Relaxed surfaces of TiNb2C2 (R-3m)

Miller indices refer to the conventional cell with roughly a = 3.1 Å, c = 22.1 Å. A slab's termination, or an adsorbate's site, needn't be the most stable one. Unless it was free, the lattice is the bulk crystal's, which may come from another functional.

A (01-15) slab (12 C, 12 Nb and 6 Ti atoms), relaxed in PBEsol:
30
Lattice="3.1016 0 0 1.5508 8.6077 0 0 0 26.7722" pbc="T T F"
C 3.102 4.559 7.507
Nb 1.551 5.975 7.507
C 3.102 1.49 7.69
Ti 1.551 3.02 7.759
Nb 1.551 0.079 7.937
Nb 3.102 4.651 9.726
C 1.551 3.156 9.846
C 1.551 0.083 10.039
Ti 3.102 1.636 9.97
Nb 1.551 7.206 10.192
Nb 1.551 3.242 11.985
C 3.102 1.758 12.125
Ti 1.551 0.225 12.231
C 1.551 7.292 12.337
Nb 3.102 5.824 12.509
Nb 3.102 1.838 14.264
C 1.551 0.369 14.435
Ti 1.551 7.437 14.542
C 3.102 5.903 14.647
Nb 1.551 4.42 14.787
Nb 1.551 0.455 16.58
C 1.551 7.579 16.733
Ti 3.102 6.025 16.802
C 1.551 4.505 16.926
Nb 3.102 3.01 17.047
Nb 1.551 7.583 18.836
Ti 1.551 4.642 19.014
C 3.102 6.172 19.083
Nb 1.551 1.687 19.265
C 3.102 3.103 19.265

A (01-18) slab (12 C, 12 Nb and 6 Ti atoms), relaxed in PBEsol:
30
Lattice="3.1016 0 0 0 10.2644 0 0 0 25.2395" pbc="T T F"
Nb 0 3.589 7.502
C 1.551 4.989 7.545
Ti 0 6.505 7.928
C 1.551 8.055 7.998
Nb 0 9.449 8.322
Nb 1.551 1.632 9.313
C 0 3.122 9.508
Ti 1.551 4.649 9.776
C 0 6.168 9.987
Nb 1.551 7.641 10.199
Nb 0 10.031 11.229
C 1.551 1.242 11.402
Ti 0 2.767 11.655
C 1.551 4.284 11.91
Nb 0 5.761 12.089
Nb 1.551 8.162 13.151
C 0 9.639 13.33
Ti 1.551 0.892 13.585
C 0 2.417 13.837
Nb 1.551 3.891 14.011
Nb 0 6.282 15.041
C 1.551 7.755 15.252
Ti 0 9.274 15.463
C 1.551 0.536 15.731
Nb 0 2.026 15.927
Nb 1.551 4.474 16.917
C 0 5.868 17.242
Ti 1.551 7.418 17.312
Nb 1.551 0.07 17.737
C 0 8.934 17.695

A (0001) slab (4 C, 4 Nb and 2 Ti atoms), relaxed in PBEsol:
10
Lattice="3.1016 0 0 -1.5508 2.6861 0 0 0 27.0113" pbc="T T F"
Nb 0 0 7.444
C 1.551 0.895 8.569
Ti 0 1.791 9.837
C 0 0 11.096
Nb 1.551 0.895 12.265
Nb 0 1.791 14.746
C 0 0 15.916
Ti 1.551 0.895 17.174
C 0 1.791 18.443
Nb 0 0 19.567

A (0 1 -1 11) slab (14 C, 14 Nb and 7 Ti atoms), relaxed in PBEsol:
35
Lattice="3.1016 0 0 1.5508 12.2904 0 0 0 26.1885" pbc="T T F"
Nb 3.102 3.059 7.507
C 1.551 4.42 7.782
Ti 3.102 5.838 8.398
C 1.551 7.351 8.725
Nb 1.551 0.787 9.057
Nb 3.102 8.683 9.242
C 3.102 2.195 9.408
Ti 1.551 3.689 9.917
C 3.102 5.163 10.374
Nb 1.551 10.904 10.598
Nb 1.551 6.582 10.817
C 1.551 0.051 11.001
Ti 3.102 1.526 11.496
C 1.551 2.988 11.973
Nb 3.102 8.774 12.204
Nb 3.102 4.414 12.374
C 1.551 10.204 12.613
Ti 3.102 11.666 13.094
C 3.102 0.836 13.576
Nb 1.551 6.627 13.814
Nb 1.551 2.266 13.984
C 3.102 8.053 14.216
Ti 1.551 9.515 14.692
C 3.102 10.99 15.187
Nb 3.102 4.458 15.371
Nb 3.102 0.136 15.591
C 1.551 5.878 15.815
Ti 3.102 7.352 16.271
C 1.551 8.846 16.781
Nb 1.551 2.358 16.946
Nb 3.102 10.253 17.132
C 3.102 3.689 17.463
Ti 1.551 5.203 17.791
C 3.102 6.621 18.406
Nb 1.551 7.981 18.681
